Relaxed structures: bilayer AgTe

The layers stand free in vacuum.

One layer alone (2 Ag and 2 Te atoms), relaxed in r2SCAN+rVV10:
4
Lattice="3.1189 0 0 0 4.4747 0 0 0 25.92" pbc="T T F"
Te 0 0 14.469
Ag 0 2.237 16.157
Ag 1.559 0 17.143
Te 1.559 2.237 18.831
